Relaxed structures: Pm-3m Pd3Sn(110) on Pm-3m CoGa(110)

1 cell of Pd3Sn(110) on 2 of CoGa(110), with [001] along [1-10]; the film is strained by +0.4% and +0.4% in the plane and −0.1% along its normal. The learned potential PET-MAD placed the film on the substrate, for up to three pairs of terminations. DFT then relaxed up to 6 Å on each side of the interface, with the rest of the substrate held and the rest of the film rigid, and the same atoms of each slab alone.

The interface (12 Co, 12 Ga, 15 Pd and 5 Sn atoms), relaxed in r2SCAN+rVV10:
44
Lattice="0 4.0104 0 -5.6716 0 0 0 0 38.4" pbc="T T F"
Ga -4.256 0.001 6.869
Ga -1.42 0.001 6.869
Co -2.837 2.005 7.155
Co -0.001 2.005 7.155
Ga -4.254 2.003 9.043
Ga -1.419 2.003 9.043
Co -2.837 4.008 9.078
Co -0.001 4.008 9.078
Ga -4.254 0 11.036
Ga -1.418 0 11.036
Co -2.835 2.005 11.058
Co 0 2.005 11.058
Co -2.836 4.009 13.037
Co 0 4.009 13.03
Ga -4.252 2.004 13.067
Ga -1.419 2.004 13.067
Ga -4.251 4.009 15.023
Ga -1.421 4.009 15.022
Co -2.836 2.003 15.077
Co 0 2.003 15.052
Co -2.835 4.008 16.933
Co -0.001 4.008 16.895
Ga -4.265 2.002 17.295
Ga -1.407 2.002 17.296
Pd -4.25 4.005 19.105
Pd -1.422 4.005 19.106
Pd -2.837 2 20.476
Sn 0 2 20.484
Pd -4.258 4.005 21.877
Pd -1.416 4.005 21.877
Sn -2.837 1.999 23.266
Pd -0.001 1.999 23.279
Pd -4.255 4.004 24.668
Pd -1.419 4.004 24.668
Pd -2.837 1.999 26.077
Sn -0.001 1.999 26.077
Pd -4.252 4.004 27.487
Pd -1.419 4.005 27.486
Sn -2.835 1.999 28.854
Pd 0.001 2 28.854
Pd -4.276 4.005 30.319
Pd -1.399 4.006 30.318
Pd -2.837 1.999 31.548
Sn -0.002 2.001 31.593

The strained slab of Pm-3m Pd3Sn(110) alone (15 Pd and 5 Sn atoms), relaxed in r2SCAN+rVV10:
20
Lattice="0 4.0104 0 -5.6716 0 0 0 0 25.6" pbc="T T F"
Pd -4.247 4.001 6.608
Pd -1.424 4.001 6.609
Sn -0.001 1.996 7.803
Pd -2.837 1.996 7.915
Pd -4.25 4.001 9.293
Pd -1.425 4.001 9.294
Pd -0.002 1.996 10.65
Sn -2.837 1.996 10.682
Pd -4.256 4.001 12.066
Pd -1.42 4.001 12.066
Pd -2.838 1.996 13.476
Sn -0.002 1.996 13.476
Pd -4.253 4.001 14.886
Pd -1.42 4.002 14.884
Sn -2.836 1.996 16.252
Pd 0 1.997 16.252
Pd -4.277 4.002 17.717
Pd -1.4 4.003 17.717
Pd -2.838 1.996 18.946
Sn -0.003 1.998 18.991

The interface (12 Co, 12 Ga, 15 Pd and 5 Sn atoms), relaxed in r2SCAN+rVV10:
44
Lattice="0 4.0104 0 -5.6716 0 0 0 0 38.4" pbc="T T F"
Ga -4.256 0.001 6.84
Ga -1.42 0.001 6.84
Co -2.837 2.005 7.126
Co -0.001 2.005 7.126
Ga -4.254 2.003 9.014
Ga -1.419 2.003 9.014
Co -2.837 4.008 9.049
Co -0.001 4.008 9.049
Ga -4.254 0 11.007
Ga -1.418 0 11.007
Co -2.835 2.005 11.029
Co 0 2.005 11.029
Co -5.669 0 13.014
Co -2.838 0 13.014
Ga -4.253 2.005 13.017
Ga -1.418 2.005 13.033
Ga -4.253 0 15.04
Ga -1.418 0 15.005
Co -5.646 2.005 15.009
Co -2.861 2.005 15.009
Co -0.012 0 16.965
Ga -1.417 2.005 16.972
Co -2.823 4.01 16.966
Ga -4.253 2.005 17.367
Pd -4.254 4.01 19.148
Sn -1.416 0 19.202
Pd -5.67 2.005 20.488
Pd -2.833 2.005 20.482
Pd -1.42 4.01 21.912
Sn -4.255 4.01 21.958
Pd -2.836 2.005 23.301
Pd -0.008 2.004 23.305
Pd -4.256 4.01 24.712
Sn -1.42 4.01 24.712
Pd -2.838 2.004 26.122
Pd -0.002 2.004 26.122
Sn -4.256 4.009 27.519
Pd -1.419 4.01 27.529
Pd -2.832 2.005 28.877
Pd -0.012 2.005 28.881
Pd -4.253 4.009 30.258
Sn -1.417 4.009 30.418
Pd -5.668 2.002 31.58
Pd -2.832 2.003 31.576

The strained slab of Pm-3m Pd3Sn(110) alone (15 Pd and 5 Sn atoms), relaxed in r2SCAN+rVV10:
20
Lattice="0 4.0104 0 -5.6716 0 0 0 0 25.6" pbc="T T F"
Pd -4.258 4.009 6.629
Sn -1.423 4.009 6.63
Pd -2.832 2.004 7.871
Pd -0.014 2.004 7.87
Sn -4.258 4.009 9.34
Pd -1.422 4.009 9.344
Pd -2.842 2.003 10.713
Pd -0.003 2.003 10.714
Pd -4.258 4.008 12.125
Sn -1.422 4.008 12.125
Pd -2.84 2.003 13.534
Pd -0.004 2.003 13.534
Sn -4.258 4.008 14.932
Pd -1.421 4.008 14.941
Pd -2.834 2.004 16.289
Pd -0.014 2.004 16.293
Pd -4.255 4.008 17.671
Sn -1.419 4.008 17.83
Pd -5.67 2.001 18.993
Pd -2.834 2.002 18.989

The interface (12 Co, 12 Ga, 15 Pd and 5 Sn atoms), relaxed in r2SCAN+rVV10:
44
Lattice="0 4.0104 0 -5.6716 0 0 0 0 38.4" pbc="T T F"
Ga -4.256 0.001 6.557
Ga -1.42 0.001 6.557
Co -2.837 2.005 6.844
Co -0.001 2.005 6.844
Ga -4.254 2.003 8.732
Ga -1.419 2.003 8.732
Co -2.837 4.008 8.767
Co -0.001 4.008 8.767
Ga -4.254 0 10.724
Ga -1.418 0 10.724
Co -2.835 2.005 10.747
Co 0 2.005 10.747
Ga -4.243 2.004 12.726
Ga -1.415 2.004 12.737
Co -5.665 4.009 12.742
Co -2.829 4.009 12.74
Co -5.641 2.003 14.691
Co -2.84 2.003 14.723
Ga -4.23 4.009 14.768
Ga -1.412 4.009 14.757
Ga -1.336 2.003 16.666
Co -5.647 4.008 16.709
Co -2.82 4.008 16.744
Ga -4.344 2.003 16.843
Pd -2.74 2.001 18.623
Sn -1.224 4.006 19.174
Pd -4.351 4.006 19.369
Pd -0.413 2.001 20.769
Pd -3.268 2 21.144
Sn -4.58 4.005 22.296
Pd -1.69 4.005 22.263
Pd -0.219 2 23.651
Pd -3.038 2 23.811
Pd -4.518 4.005 25.113
Sn -1.682 4.005 25.113
Pd -3.1 2 26.523
Pd -0.265 2 26.523
Sn -4.543 4.004 27.909
Pd -1.665 4.005 27.926
Pd -3.145 2 29.236
Pd -0.332 2.001 29.405
Pd -4.529 4.006 30.625
Sn -1.635 4.006 30.745
Pd -2.967 2 31.879

The strained slab of Pm-3m Pd3Sn(110) alone (15 Pd and 5 Sn atoms), relaxed in r2SCAN+rVV10:
20
Lattice="0 4.0104 0 -5.6716 0 0 0 0 26.88" pbc="T T F"
Pd -2.929 1.994 6.7
Sn -1.566 3.999 7.822
Pd -4.46 3.999 7.892
Pd -0.249 1.994 9.122
Pd -3.091 1.994 9.323
Sn -4.452 3.999 10.64
Pd -1.588 3.999 10.613
Pd -0.16 1.994 12.001
Pd -2.991 1.994 12.059
Pd -4.436 4 13.427
Sn -1.601 4 13.427
Pd -3.019 1.994 14.836
Pd -0.183 1.994 14.836
Sn -4.461 3.998 16.223
Pd -1.583 4 16.24
Pd -3.064 1.995 17.55
Pd -0.251 1.995 17.718
Pd -4.447 4.001 18.939
Sn -1.554 4.001 19.059
Pd -2.885 1.995 20.192
